Relaxed surfaces of VMgO2 (Fd-3m)

Miller indices refer to the conventional cell with roughly a = 8.5 Å. A slab's termination, or an adsorbate's site, needn't be the most stable one. Unless it was free, the lattice is the bulk crystal's, which may come from another functional.

A (100) slab (16 Mg, 32 O and 16 V atoms), relaxed in r2SCAN:
64
Lattice="6.0022 0 0 0 6.0022 0 0 0 29.4998" pbc="T T F"
O 1.514 1.432 7.279
O 4.502 1.446 7.338
V 0.016 2.976 7.333
V 2.989 3.023 7.332
O 1.491 4.567 7.279
O 4.505 4.554 7.338
Mg 3.012 0.006 7.353
Mg 5.995 5.994 7.353
O 3.049 0.013 9.428
V 1.46 1.496 9.434
Mg 4.493 1.497 9.424
O 3.05 2.985 9.443
O 5.956 3.016 9.443
V 1.544 4.505 9.434
Mg 4.512 4.504 9.424
O 5.956 5.987 9.429
O 4.489 1.556 11.526
O 4.515 4.445 11.527
V 5.999 0.044 11.567
O 1.514 1.551 11.593
Mg 0.001 3.012 11.56
Mg 3.001 2.989 11.56
O 1.488 4.45 11.593
V 3.005 5.957 11.567
O 2.951 0.013 13.72
Mg 1.511 1.5 13.688
V 4.545 1.501 13.686
O 0.05 3.014 13.658
O 2.951 2.987 13.657
Mg 1.49 4.501 13.688
V 4.458 4.501 13.686
O 0.05 5.988 13.72
Mg 3.001 0.011 15.812
O 1.514 1.451 15.78
O 4.488 1.451 15.842
V 3.001 3.045 15.814
V 6.001 2.957 15.814
O 1.487 4.551 15.78
O 4.515 4.552 15.842
Mg 6.002 5.991 15.812
O 3.051 0.013 17.907
V 1.455 1.504 17.933
Mg 4.49 1.5 17.94
V 1.544 4.499 17.933
Mg 4.512 4.503 17.94
O 5.95 5.99 17.907
O 3.056 2.989 17.973
O 5.946 3.014 17.973
V 0.003 0.043 20.066
O 1.514 1.549 20.071
O 4.486 1.549 20.057
Mg 0.002 3.012 20.076
Mg 2.997 2.993 20.076
O 1.486 4.456 20.071
O 4.516 4.456 20.057
V 2.997 5.961 20.066
Mg 1.506 1.511 22.147
Mg 1.493 4.495 22.146
O 2.933 0.013 22.221
V 4.524 1.488 22.167
O 0.052 3.004 22.161
O 2.947 3.001 22.162
V 4.477 4.517 22.167
O 0.065 5.992 22.221
